Relaxed point defects in Na2Sn3O7 (Pnma)

Each is one defect in a periodic cell, named by the atoms that it adds and removes. Nearby atoms may have rearranged, and its site needn't be the most stable one. Unless it was free, the lattice is the bulk crystal's, which may come from another functional.

Na in place of one O atom (Na25O83Sn36, charge +1), loosely relaxed in r2SCAN:
144
Lattice="0 9.3697 0 0 0 11.8866 16.4666 0 0" pbc="T T T"
O 15.031 6.95 0.544
O 14.973 0.759 0.568
O 14.961 3.749 0.557
O 7.377 0.74 0.689
O 7.37 3.858 0.693
Na 5.067 5.627 0.718
O 7.389 6.992 0.686
Na 5.147 8.73 0.741
Na 5.155 2.51 0.767
O 12.44 5.377 1.191
O 12.452 8.509 1.212
Na 1.174 0.696 1.258
O 12.454 2.246 1.273
Na 1.197 3.852 1.341
Na 1.102 6.954 1.31
Sn 8.612 2.297 1.369
Sn 8.606 5.422 1.374
Sn 8.62 8.544 1.371
O 9.992 0.735 1.487
O 9.984 3.857 1.486
O 9.994 6.978 1.494
Sn 14.531 5.377 1.75
Sn 14.547 8.509 1.784
Sn 14.609 2.25 1.941
O 3.123 2.408 2.172
O 3.12 5.512 2.178
O 3.12 8.635 2.158
Sn 11.777 0.689 2.528
Sn 11.771 3.809 2.516
Sn 11.779 6.935 2.525
O 16.357 5.389 2.604
O 16.37 8.564 2.642
O 16.449 2.283 2.689
O 5.584 0.831 2.876
O 5.581 3.948 2.893
O 5.576 7.074 2.883
O 13.793 6.933 3.036
O 13.803 0.676 3.114
O 13.793 3.834 3.079
O 8.154 2.369 3.279
O 8.15 5.495 3.282
O 8.156 8.623 3.278
Sn 3.575 0.831 3.383
Sn 3.578 3.959 3.427
Sn 3.565 7.078 3.412
O 11.313 2.251 3.748
O 11.32 5.369 3.738
O 11.323 8.494 3.745
Sn 6.334 2.387 4.164
Sn 6.329 5.512 4.168
Sn 6.333 8.63 4.155
O 1.73 7.04 4.34
O 1.797 0.787 4.401
O 1.761 3.949 4.376
Sn 0.368 5.486 4.521
Na 9.336 0.835 4.64
Sn 0.458 2.352 4.616
Na 9.329 3.954 4.637
Na 9.323 7.078 4.649
Sn 0.393 8.623 4.568
O 4.218 2.376 4.731
O 4.217 5.517 4.73
O 4.22 8.639 4.717
Na 13.528 2.124 5.182
O 15.629 3.912 5.217
Na 13.341 5.26 5.17
O 15.598 7.046 5.208
Na 13.391 8.416 5.191
O 15.719 0.812 5.342
O 6.819 0.82 5.376
O 6.837 3.946 5.376
O 6.84 7.073 5.371
Na 3.435 0.762 6.516
O 9.672 2.386 6.485
O 9.678 5.519 6.493
O 9.68 8.629 6.494
O 0.979 2.441 6.639
O 0.878 5.491 6.615
O 0.944 8.526 6.611
Na 3.099 3.876 6.688
Na 3.046 7.01 6.689
O 12.305 0.814 7.097
O 12.296 3.968 7.095
O 12.299 7.075 7.134
Na 7.171 2.388 7.216
Na 7.163 5.519 7.222
Na 7.174 8.632 7.218
Sn 16.131 3.925 7.298
Sn 16.107 7.047 7.285
Sn 16.347 0.794 7.545
O 14.811 2.351 7.457
O 14.756 5.476 7.478
O 14.802 8.63 7.508
Sn 10.176 0.826 7.685
Sn 10.169 3.95 7.682
Sn 10.185 7.076 7.71
O 5.194 0.726 8.136
O 5.182 3.853 8.139
O 5.174 6.971 8.128
Sn 12.969 2.395 8.326
Sn 12.941 5.519 8.434
Sn 12.972 8.644 8.423
O 8.363 0.811 8.593
O 8.359 3.927 8.597
O 8.365 7.058 8.59
O 2.723 2.332 8.781
O 2.694 5.416 8.813
O 2.712 8.493 8.776
O 10.965 2.387 8.951
O 10.937 5.501 8.974
O 10.961 8.659 8.971
O 0.142 3.819 9.22
O 0.116 7.013 9.205
Sn 4.705 5.418 9.349
Sn 4.709 8.526 9.349
Sn 4.708 2.291 9.351
O 13.441 0.867 9.64
O 13.368 3.932 9.649
O 13.408 7.08 9.674
Sn 1.926 0.722 9.944
Sn 1.975 3.869 10.088
Sn 1.933 6.976 10.085
O 6.479 2.303 10.376
O 6.494 5.448 10.36
O 6.496 8.547 10.362
Sn 7.837 0.744 10.489
Sn 7.824 3.869 10.492
Na 15.43 5.403 10.545
Sn 7.887 6.995 10.494
O 3.993 0.718 10.62
Na 15.305 8.377 10.632
Na 15.745 2.298 10.674
O 4.048 3.859 10.677
O 4.027 6.978 10.673
Na 10.955 4.054 10.938
Na 10.96 0.668 10.981
O 1.431 2.25 11.231
O 9.096 2.309 11.155
O 9.086 5.413 11.168
O 1.337 8.592 11.204
O 9.103 8.568 11.163
Na 13.383 2.424 11.257
O 1.42 5.415 11.303
Na 11.625 7.046 11.256

Na in place of one O atom (Na25O83Sn36, charge +3), loosely relaxed in r2SCAN:
144
Lattice="0 9.3697 0 0 0 11.8866 16.4666 0 0" pbc="T T T"
O 7.376 0.807 0.626
O 14.979 0.791 0.599
O 7.393 3.93 0.615
O 15.035 3.992 0.58
O 7.373 7.055 0.62
O 14.974 7.164 0.611
Na 5.167 5.413 0.727
Na 5.28 2.287 0.777
Na 5.249 8.563 0.759
O 12.437 2.434 1.176
O 12.452 5.539 1.186
Sn 8.619 2.379 1.316
Na 1.065 3.987 1.334
Sn 8.606 5.498 1.316
Sn 8.613 8.618 1.311
O 12.45 8.666 1.257
Na 1.085 0.849 1.418
O 9.981 0.819 1.418
O 9.988 3.948 1.45
Na 1.152 7.037 1.367
O 9.98 7.056 1.42
Sn 14.507 2.419 1.785
Sn 14.528 5.546 1.804
Sn 14.561 8.675 1.982
O 3.062 2.277 2.181
O 3.069 5.425 2.165
O 3.069 8.559 2.193
Sn 11.738 0.871 2.467
Sn 11.755 3.991 2.505
Sn 11.742 7.098 2.47
O 16.347 2.391 2.623
O 16.344 5.531 2.704
O 16.427 8.615 2.672
O 5.571 3.86 2.824
O 5.577 6.982 2.829
O 5.568 0.739 2.851
O 13.741 0.894 3.092
O 13.769 3.981 3.07
O 13.755 7.09 3.115
O 8.139 2.319 3.22
O 8.149 5.437 3.225
O 8.139 8.556 3.216
Sn 3.58 0.739 3.427
Sn 3.572 3.856 3.357
Sn 3.585 6.984 3.368
O 11.273 2.42 3.7
O 11.299 5.556 3.716
O 11.209 8.671 3.657
Sn 6.334 2.301 4.123
Sn 6.339 5.423 4.108
Sn 6.338 8.547 4.12
O 1.762 0.765 4.424
O 1.773 3.877 4.409
O 1.805 6.984 4.442
Sn 0.418 2.335 4.503
Na 9.3 0.743 4.573
Na 9.315 3.852 4.591
Sn 0.42 5.436 4.598
Na 9.318 6.977 4.569
Sn 0.468 8.531 4.558
O 4.223 2.325 4.705
O 4.23 5.421 4.692
O 4.232 8.531 4.706
O 15.61 0.749 5.109
Na 13.185 2.473 5.109
Na 13.42 5.606 5.105
O 6.844 0.739 5.332
O 15.665 3.846 5.305
O 6.817 3.866 5.334
O 6.817 6.982 5.335
O 15.697 7.016 5.313
Na 12.745 8.61 5.281
O 9.727 2.28 6.431
O 9.724 5.395 6.423
O 9.775 8.528 6.404
Na 3.495 3.921 6.452
Na 3.519 7.01 6.45
O 0.879 2.238 6.688
O 0.94 5.427 6.684
O 0.902 8.635 6.698
Na 2.987 0.815 6.829
O 12.367 0.724 7.103
Sn 15.994 0.744 7.073
O 12.364 3.811 7.119
O 12.363 6.97 7.069
Na 7.197 2.293 7.161
Na 7.201 5.403 7.173
Na 7.178 8.528 7.16
Sn 16.196 3.87 7.369
Sn 16.212 6.991 7.381
Sn 10.166 0.717 7.644
Sn 10.204 3.84 7.646
O 14.842 5.438 7.567
Sn 10.185 6.954 7.625
O 14.86 8.573 7.645
O 14.872 2.26 7.721
O 5.11 0.827 8.132
O 5.13 3.95 8.099
O 5.131 7.061 8.109
Sn 12.971 5.389 8.414
Sn 12.937 8.514 8.388
O 8.354 0.727 8.521
Sn 12.933 2.267 8.469
O 8.389 3.862 8.515
O 8.375 6.992 8.519
O 10.931 2.251 8.929
O 10.962 5.413 8.905
O 2.692 5.503 8.893
O 10.939 8.516 8.913
O 2.694 2.283 8.993
O 2.687 8.738 9.003
Sn 4.763 2.407 9.35
O 0.161 3.867 9.288
O 0.191 7.167 9.299
Sn 4.753 8.617 9.34
Sn 4.711 5.497 9.354
O 13.368 0.676 9.697
O 13.398 3.835 9.683
O 13.36 6.964 9.658
Sn 1.97 3.937 10.158
Sn 2.016 7.056 10.162
O 6.561 2.385 10.273
O 6.531 5.472 10.271
O 6.539 8.606 10.283
Sn 7.881 0.805 10.434
Sn 7.935 3.931 10.425
Sn 7.866 7.046 10.425
Sn 2.292 0.833 10.458
Na 15.442 5.534 10.598
Na 15.235 2.574 10.669
O 4.07 3.926 10.686
O 4.092 7.076 10.682
O 4.274 0.825 10.825
Na 15.797 8.631 10.814
Na 10.958 6.879 10.904
Na 11.012 0.911 10.986
O 9.127 2.354 11.115
O 9.116 5.505 11.108
O 9.121 8.61 11.104
Na 11.63 3.928 11.264
Na 13.413 8.433 11.278
O 1.354 2.339 11.363
O 1.436 5.506 11.359
O 1.464 8.649 11.407

Na in place of one O atom (Na25O83Sn36, charge -1), loosely relaxed in r2SCAN:
144
Lattice="0 9.3697 0 0 0 11.8866 16.4666 0 0" pbc="T T T"
Sn 2.856 0.729 0.134
O 14.975 3.781 0.538
O 14.972 6.927 0.544
O 14.917 0.662 0.561
Na 4.738 5.431 0.578
O 7.357 0.697 0.685
O 7.356 3.801 0.688
O 7.356 6.97 0.687
Na 5.397 2.451 0.845
Na 5.46 8.462 0.805
O 12.377 2.21 1.198
O 12.389 5.335 1.19
O 12.382 8.457 1.206
Na 1.069 3.824 1.269
Na 1.102 6.916 1.298
Na 0.541 0.698 1.355
Sn 8.603 2.258 1.366
Sn 8.549 5.383 1.364
Sn 8.612 8.507 1.365
O 9.96 0.701 1.5
O 9.941 3.834 1.5
O 9.944 6.934 1.5
Sn 14.496 5.346 1.747
Sn 14.446 2.243 1.78
Sn 14.454 8.451 1.8
O 3.101 2.501 2.237
O 3.094 5.584 2.218
O 3.092 8.65 2.252
Sn 11.728 0.635 2.525
Sn 11.72 3.766 2.506
Sn 11.723 6.873 2.507
O 16.317 5.406 2.594
O 16.26 2.31 2.662
O 16.263 8.498 2.681
O 5.552 0.897 2.91
O 5.556 4.016 2.912
O 5.559 7.146 2.923
O 13.721 3.788 3.037
O 13.724 6.882 3.046
O 13.727 0.656 3.063
O 8.119 2.409 3.268
O 8.13 5.536 3.276
O 8.122 8.663 3.266
Sn 3.533 0.897 3.442
Sn 3.538 4.032 3.467
Sn 3.544 7.123 3.485
O 11.275 2.201 3.736
O 11.273 5.317 3.739
O 11.276 8.433 3.737
Sn 6.306 2.451 4.184
Sn 6.316 5.574 4.169
Sn 6.31 8.701 4.186
O 1.696 0.857 4.341
O 1.69 3.999 4.346
O 1.691 7.084 4.355
Sn 0.322 5.549 4.515
Sn 0.331 2.426 4.57
Sn 0.335 8.668 4.588
Na 9.291 0.905 4.653
Na 9.295 4.025 4.652
Na 9.294 7.149 4.652
O 4.2 2.448 4.76
O 4.207 5.572 4.771
O 4.203 8.713 4.761
Na 13.413 1.959 5.19
O 15.552 4.024 5.179
Na 13.318 5.089 5.176
O 15.559 7.081 5.2
Na 13.369 8.206 5.194
O 15.609 0.863 5.278
O 6.849 0.889 5.377
O 6.834 4.012 5.375
O 6.836 7.132 5.377
O 9.646 2.471 6.482
O 9.637 5.588 6.48
O 9.647 8.709 6.479
O 0.878 2.524 6.559
O 0.83 5.554 6.633
O 0.895 8.59 6.583
Na 3.076 0.452 6.747
Na 3.071 3.605 6.726
Na 3.009 6.741 6.795
O 12.234 0.917 7.105
O 12.218 4.077 7.128
O 12.222 7.134 7.123
Na 7.156 2.458 7.231
Na 7.128 5.567 7.232
Na 7.161 8.695 7.226
O 14.607 2.535 7.29
Sn 16.076 3.984 7.278
Sn 16.09 7.126 7.304
O 14.626 8.58 7.327
Sn 16.071 0.889 7.468
O 14.734 5.56 7.519
Sn 10.152 0.908 7.685
Sn 10.151 4.038 7.694
Sn 10.153 7.148 7.689
O 5.189 0.626 8.045
O 5.259 3.785 8.113
O 5.272 6.823 8.114
Sn 12.914 2.505 8.39
Sn 12.912 8.731 8.388
Sn 12.91 5.615 8.453
O 8.346 0.855 8.574
O 8.35 3.984 8.583
O 8.352 7.097 8.577
O 2.764 2.348 8.696
O 2.792 8.253 8.658
O 2.707 5.325 8.804
O 10.917 2.47 8.966
O 10.898 5.604 8.996
O 10.916 8.736 8.966
O 0.083 3.771 9.199
O 0.112 7.141 9.242
Sn 4.7 2.206 9.265
Sn 4.71 5.308 9.344
Sn 4.718 8.409 9.256
Na 1.56 0.59 9.494
O 13.434 0.933 9.607
O 13.352 4.04 9.675
O 13.333 7.196 9.677
Sn 1.954 3.724 10.036
Sn 1.987 6.959 10.072
O 6.517 2.261 10.313
O 6.53 8.483 10.307
O 6.511 5.372 10.371
Sn 7.855 0.689 10.472
Sn 7.859 3.811 10.478
Sn 7.868 6.931 10.474
O 4.292 0.618 10.561
Na 15.251 2.342 10.598
Na 15.473 5.371 10.553
Na 15.174 8.398 10.638
O 4.077 3.761 10.68
O 4.095 6.887 10.673
Na 11.33 1.117 11.072
Na 11.33 4.245 11.09
Na 11.325 7.36 11.079
O 9.099 2.251 11.173
O 1.438 5.35 11.239
O 9.087 5.377 11.185
O 9.105 8.506 11.172
O 1.43 2.194 11.296
O 1.584 8.513 11.371

Na in place of one O atom (Na25O83Sn36, charge +2, atomic moments summing to 0.7 μB), loosely relaxed in r2SCAN:
144
Lattice="0 9.3697 0 0 0 11.8866 16.4666 0 0" pbc="T T T"
O 14.99 0.694 0.584
O 14.971 3.707 0.571
O 15.027 6.892 0.561
O 7.379 0.712 0.664
O 7.369 3.833 0.667
Na 5.132 5.675 0.744
O 7.387 6.962 0.663
Na 5.165 2.527 0.755
Na 5.229 8.781 0.794
O 12.444 5.32 1.19
O 12.447 8.448 1.208
O 12.454 2.189 1.263
Na 1.163 3.824 1.344
Na 1.081 6.901 1.32
Na 1.109 0.657 1.372
Sn 8.606 2.269 1.351
Sn 8.603 5.391 1.359
Sn 8.619 8.511 1.356
O 9.986 0.705 1.472
O 9.981 3.826 1.468
O 9.99 6.943 1.479
Sn 14.529 5.324 1.774
Sn 14.531 8.45 1.793
Sn 14.589 2.191 1.935
O 3.105 2.448 2.174
O 3.101 5.573 2.169
O 3.102 8.701 2.168
Sn 11.763 0.625 2.514
Sn 11.759 3.753 2.505
Sn 11.766 6.871 2.519
O 16.354 5.367 2.636
O 16.432 2.266 2.682
O 16.357 8.52 2.65
O 5.579 0.881 2.866
O 5.579 4.005 2.867
O 5.573 7.129 2.864
O 13.785 0.618 3.109
O 13.783 3.771 3.085
O 13.781 6.877 3.055
O 8.148 2.406 3.257
O 8.146 5.53 3.264
O 8.147 8.652 3.259
Sn 3.577 0.885 3.402
Sn 3.577 4.012 3.395
Sn 3.565 7.134 3.394
O 11.311 2.189 3.735
O 11.313 5.306 3.732
O 11.308 8.432 3.734
Sn 6.332 2.438 4.147
Sn 6.328 5.562 4.148
Sn 6.331 8.683 4.149
O 1.781 0.828 4.406
O 1.776 3.986 4.391
O 1.75 7.082 4.375
Sn 0.386 5.531 4.541
Na 9.323 0.883 4.623
Sn 0.456 2.412 4.588
Na 9.326 4.005 4.618
Na 9.319 7.128 4.639
Sn 0.401 8.65 4.553
O 4.218 2.44 4.718
O 4.216 5.564 4.717
O 4.217 8.68 4.718
Na 13.351 2.016 5.146
Na 13.354 5.136 5.14
O 15.656 3.963 5.236
O 15.627 7.098 5.241
Na 13.31 8.269 5.154
O 15.687 0.852 5.279
O 6.828 0.875 5.36
O 6.827 3.997 5.36
O 6.828 7.122 5.359
O 9.686 2.453 6.463
O 9.689 5.589 6.471
O 9.69 8.698 6.478
Na 3.219 0.675 6.622
O 0.968 2.442 6.647
Na 3.258 3.833 6.56
O 0.904 5.535 6.641
Na 3.201 6.922 6.586
O 0.941 8.621 6.643
O 12.314 0.884 7.099
O 12.302 4.044 7.084
O 12.311 7.161 7.132
Na 7.202 2.453 7.18
Na 7.184 5.579 7.194
Na 7.203 8.696 7.182
Sn 16.199 0.852 7.343
Sn 16.156 3.974 7.317
Sn 16.142 7.089 7.314
O 14.788 2.421 7.423
O 14.788 5.524 7.51
O 14.811 8.663 7.549
Sn 10.175 0.898 7.674
Sn 10.172 4.023 7.659
Sn 10.188 7.147 7.695
O 5.143 0.65 8.135
O 5.125 3.785 8.106
O 5.12 6.896 8.102
Sn 12.956 2.475 8.326
Sn 12.947 5.604 8.42
Sn 12.956 8.726 8.441
O 8.359 0.857 8.569
O 8.363 3.975 8.572
O 8.366 7.102 8.565
O 2.675 5.345 8.84
O 2.686 2.153 8.91
O 10.96 2.467 8.939
O 2.693 8.517 8.911
O 10.94 5.576 8.958
O 10.95 8.739 8.966
O 0.136 3.724 9.238
O 0.125 7.011 9.239
Sn 4.734 2.229 9.336
Sn 4.694 5.346 9.348
Sn 4.744 8.443 9.35
O 13.456 0.96 9.642
O 13.37 4.019 9.634
O 13.396 7.159 9.677
Sn 1.964 3.794 10.104
Sn 1.934 6.909 10.113
Sn 2.172 0.648 10.279
O 6.505 2.279 10.33
O 6.499 5.416 10.317
O 6.527 8.507 10.326
Sn 7.86 0.715 10.468
Sn 7.839 3.843 10.467
Sn 7.908 6.96 10.471
Na 15.423 5.331 10.571
Na 15.733 2.165 10.695
O 4.045 3.777 10.663
O 4.034 6.914 10.67
Na 15.268 8.314 10.66
O 4.168 0.661 10.751
Na 10.947 4.079 10.904
Na 10.977 0.673 11.018
O 9.105 2.285 11.14
O 9.09 5.387 11.152
O 9.114 8.54 11.151
O 1.414 2.194 11.321
Na 13.357 2.563 11.257
O 1.408 5.343 11.316
Na 11.624 7.039 11.255
O 1.35 8.512 11.31

Na in place of one Sn atom (Na25O84Sn35, charge -3), loosely relaxed in r2SCAN:
144
Lattice="0 9.3697 0 0 0 11.8866 16.4666 0 0" pbc="T T T"
O 15.082 0.783 0.547
O 15.079 3.911 0.549
O 15.08 7.025 0.549
Na 5.377 2.278 0.735
Na 5.227 5.462 0.733
Na 5.374 8.646 0.734
O 7.331 3.933 0.761
O 7.331 7.002 0.761
O 7.347 0.782 0.881
O 12.473 2.372 1.184
O 12.454 5.467 1.195
O 12.473 8.564 1.183
Na 1.12 0.785 1.293
Sn 8.591 2.328 1.336
Na 1.117 3.905 1.29
Na 1.118 7.034 1.291
Sn 8.592 8.607 1.335
Sn 8.585 5.467 1.395
O 10.001 0.783 1.536
O 9.958 3.929 1.643
O 9.958 7.005 1.643
Sn 14.557 2.347 1.754
Sn 14.556 5.468 1.762
Sn 14.557 8.589 1.754
O 3.068 2.336 2.236
O 3.085 5.462 2.23
O 3.069 8.587 2.236
Sn 11.809 0.783 2.441
Sn 11.8 3.908 2.504
Sn 11.8 7.028 2.504
O 16.381 2.346 2.644
O 16.385 5.468 2.643
O 16.381 8.59 2.644
O 5.535 0.776 2.941
O 5.548 3.903 2.94
O 5.548 7.021 2.94
O 13.82 0.783 3.009
O 13.825 3.91 3.03
O 13.825 7.026 3.03
O 8.145 2.365 3.295
O 8.114 5.464 3.328
O 8.145 8.564 3.294
Sn 3.547 0.777 3.459
Sn 3.551 3.895 3.451
Sn 3.551 7.028 3.451
O 11.393 2.326 3.722
O 11.393 8.609 3.723
O 11.413 5.468 3.77
Sn 6.344 2.342 4.185
Sn 6.317 5.462 4.218
Sn 6.345 8.583 4.185
O 1.728 0.779 4.43
O 1.732 3.901 4.426
O 1.732 7.026 4.426
Na 9.369 0.78 4.558
Sn 0.365 2.34 4.559
Na 9.36 3.907 4.594
Sn 0.37 5.464 4.558
Na 9.359 7.019 4.594
Sn 0.365 8.587 4.559
O 4.188 2.341 4.778
O 4.179 5.462 4.777
O 4.188 8.583 4.778
O 15.602 0.779 5.237
Na 13.211 2.332 5.244
O 15.604 3.904 5.236
O 15.604 7.023 5.236
Na 13.208 8.597 5.246
Na 13.288 5.464 5.251
O 6.801 0.778 5.4
O 6.786 3.895 5.43
O 6.785 7.029 5.43
O 9.8 2.397 6.362
O 9.802 8.528 6.361
O 9.686 5.463 6.461
O 0.868 2.341 6.642
O 0.866 5.464 6.639
O 0.868 8.586 6.642
Na 3.204 0.782 6.732
Na 3.179 3.905 6.714
Na 3.179 7.029 6.714
O 12.298 0.778 7.1
O 12.314 3.915 7.114
O 12.314 7.011 7.114
Sn 16.097 0.779 7.326
Na 7.113 2.314 7.3
Sn 16.099 3.901 7.322
Na 7.121 5.462 7.303
Sn 16.099 7.025 7.322
Na 7.11 8.611 7.299
O 14.738 2.342 7.453
O 14.744 5.463 7.463
O 14.738 8.585 7.454
Sn 10.117 0.777 7.593
Sn 10.149 3.897 7.678
Sn 10.149 7.029 7.678
O 5.081 3.916 8.139
O 5.081 7.022 8.14
O 5.096 0.785 8.172
O 8.359 0.776 8.374
Sn 12.917 2.339 8.443
Sn 12.916 8.587 8.443
Sn 12.925 5.464 8.453
O 8.349 3.914 8.572
O 8.348 7.013 8.571
O 2.648 5.469 8.833
O 2.676 2.346 8.859
O 10.928 2.352 8.937
O 2.675 8.592 8.859
O 10.928 8.574 8.939
O 10.924 5.463 8.959
O 0.111 0.782 9.231
O 0.093 3.9 9.232
O 0.093 7.034 9.233
Sn 4.705 2.356 9.427
Sn 4.683 5.468 9.401
Sn 4.704 8.582 9.427
O 13.434 0.778 9.636
O 13.406 3.9 9.666
O 13.406 7.026 9.667
Sn 1.936 0.785 10.127
Sn 1.918 3.91 10.12
Sn 1.917 7.027 10.12
O 6.511 5.468 10.331
Na 7.803 0.782 10.446
O 6.392 2.481 10.446
O 6.391 8.453 10.447
Sn 7.863 3.848 10.506
Sn 7.864 7.086 10.506
Na 15.363 2.337 10.577
Na 15.376 5.467 10.59
Na 15.363 8.598 10.578
O 3.998 0.784 10.722
O 3.964 3.945 10.71
O 3.964 6.993 10.709
Na 10.707 0.782 10.849
Na 11.171 3.872 11.095
Na 11.17 7.06 11.095
O 9.077 5.467 11.2
O 1.392 2.346 11.33
O 9.201 2.508 11.265
O 1.367 5.468 11.327
O 9.201 8.426 11.264
O 1.392 8.592 11.33

Na in place of one Sn atom (Na25O84Sn35, charge -2, atomic moments summing to 0.8 μB), loosely relaxed in r2SCAN:
144
Lattice="0 9.3697 0 0 0 11.8866 16.4666 0 0" pbc="T T T"
O 15.076 0.783 0.554
O 15.072 3.911 0.553
O 15.073 7.026 0.553
Na 5.37 2.279 0.749
Na 5.167 5.461 0.727
O 7.345 3.929 0.754
O 7.344 7.004 0.754
Na 5.366 8.637 0.75
O 7.364 0.781 0.879
O 12.47 2.374 1.206
O 12.451 5.468 1.212
O 12.471 8.562 1.205
Na 1.124 0.786 1.296
Sn 8.606 2.324 1.339
Na 1.117 3.908 1.29
Na 1.118 7.034 1.291
Sn 8.606 8.608 1.339
Sn 8.59 5.467 1.4
O 10.012 0.782 1.546
O 9.964 3.929 1.641
O 9.965 7.004 1.641
Sn 14.561 2.349 1.76
Sn 14.556 5.47 1.767
Sn 14.561 8.587 1.761
O 3.07 2.336 2.234
O 3.083 5.461 2.224
O 3.07 8.586 2.234
Sn 11.814 0.781 2.465
Sn 11.8 3.912 2.528
Sn 11.8 7.026 2.528
O 16.385 5.469 2.647
O 16.383 2.347 2.651
O 16.383 8.591 2.651
O 5.539 0.776 2.923
O 5.55 3.901 2.921
O 5.549 7.021 2.922
O 13.825 0.784 3.026
O 13.826 3.911 3.045
O 13.825 7.026 3.047
O 8.148 2.365 3.294
O 8.113 5.464 3.327
O 8.148 8.563 3.294
Sn 3.552 3.897 3.445
Sn 3.552 7.025 3.446
Sn 3.549 0.777 3.454
O 11.391 2.327 3.746
O 11.391 8.608 3.748
O 11.401 5.468 3.792
Sn 6.337 2.34 4.162
Sn 6.308 5.462 4.202
Sn 6.338 8.583 4.163
O 1.737 0.778 4.439
O 1.74 3.903 4.434
O 1.74 7.024 4.435
Na 9.354 0.779 4.528
Sn 0.376 2.342 4.562
Na 9.334 3.907 4.591
Sn 0.377 5.464 4.558
Na 9.333 7.019 4.592
Sn 0.376 8.585 4.563
O 4.198 2.341 4.77
O 4.187 5.462 4.772
O 4.198 8.583 4.771
O 15.607 0.779 5.244
Na 13.316 2.332 5.191
O 15.605 3.905 5.241
Na 13.349 5.466 5.209
O 15.605 7.022 5.242
Na 13.312 8.599 5.194
O 6.8 0.776 5.394
O 6.785 3.894 5.415
O 6.786 7.029 5.416
O 9.725 2.368 6.389
O 9.723 8.558 6.389
O 9.633 5.463 6.479
O 0.87 2.343 6.648
O 0.863 5.463 6.644
O 0.87 8.585 6.648
Na 3.193 0.787 6.739
Na 3.157 3.907 6.715
Na 3.159 7.034 6.716
O 12.349 0.778 7.06
O 12.282 3.905 7.121
O 12.283 7.02 7.121
Na 6.971 2.344 7.239
Na 6.97 8.576 7.238
Sn 16.106 0.779 7.328
Sn 16.102 3.904 7.324
Na 7.115 5.459 7.296
Sn 16.102 7.023 7.324
Sn 10.264 0.777 7.516
O 14.738 2.345 7.453
O 14.728 5.464 7.468
O 14.738 8.582 7.454
Sn 10.144 3.9 7.676
Sn 10.144 7.026 7.676
O 5.087 3.909 8.134
O 5.088 7.031 8.134
O 5.128 0.785 8.18
O 8.395 0.775 8.373
Sn 12.932 2.341 8.44
Sn 12.932 8.585 8.441
Sn 12.91 5.463 8.452
O 8.34 3.796 8.567
O 8.34 7.127 8.567
O 2.651 5.47 8.828
O 2.678 2.345 8.86
O 10.909 2.302 8.895
O 10.894 5.463 8.949
O 2.678 8.595 8.86
O 10.91 8.624 8.896
O 0.106 0.783 9.234
O 0.089 3.901 9.234
O 0.089 7.034 9.234
Sn 4.698 2.359 9.436
Sn 4.683 5.47 9.387
Sn 4.699 8.581 9.437
O 13.409 0.778 9.637
O 13.359 3.899 9.675
O 13.359 7.027 9.675
Sn 1.932 0.785 10.131
Sn 1.917 3.913 10.119
Sn 1.917 7.027 10.12
O 6.53 5.467 10.291
O 6.401 2.472 10.438
O 6.4 8.462 10.439
Na 7.794 0.782 10.516
Sn 7.86 3.849 10.521
Sn 7.86 7.084 10.521
Na 15.383 2.336 10.595
Na 15.388 5.469 10.598
Na 15.386 8.6 10.596
O 4.002 0.785 10.719
O 3.973 3.952 10.705
O 3.973 6.988 10.704
Na 10.75 0.781 10.879
Na 11.214 3.86 11.165
O 9.076 5.466 11.188
Na 11.21 7.07 11.163
O 1.394 2.349 11.329
O 9.212 2.502 11.255
O 1.369 5.47 11.324
O 9.211 8.431 11.254
O 1.394 8.59 11.329
